Relaxed structures from a DFT study of B4C (R-3m)

They can include metastable forms and reference structures, such as a clean host or a free molecule. Learned potentials proposed many of the starting structures, and made any amorphous part.

A crystal (B4C), relaxed in rev-vdW-DF2:
{"group": "R-3m", "cell": {"a": 5.633, "c": 12.088}, "sites": [["B", "18h", 0.0017, 0.5008, 0.3072], ["B", "18h", 0.108, 0.2161, 0.886], ["C", "3b", 0, 0, 0.5], ["C", "6c", 0, 0, 0.3899]]}
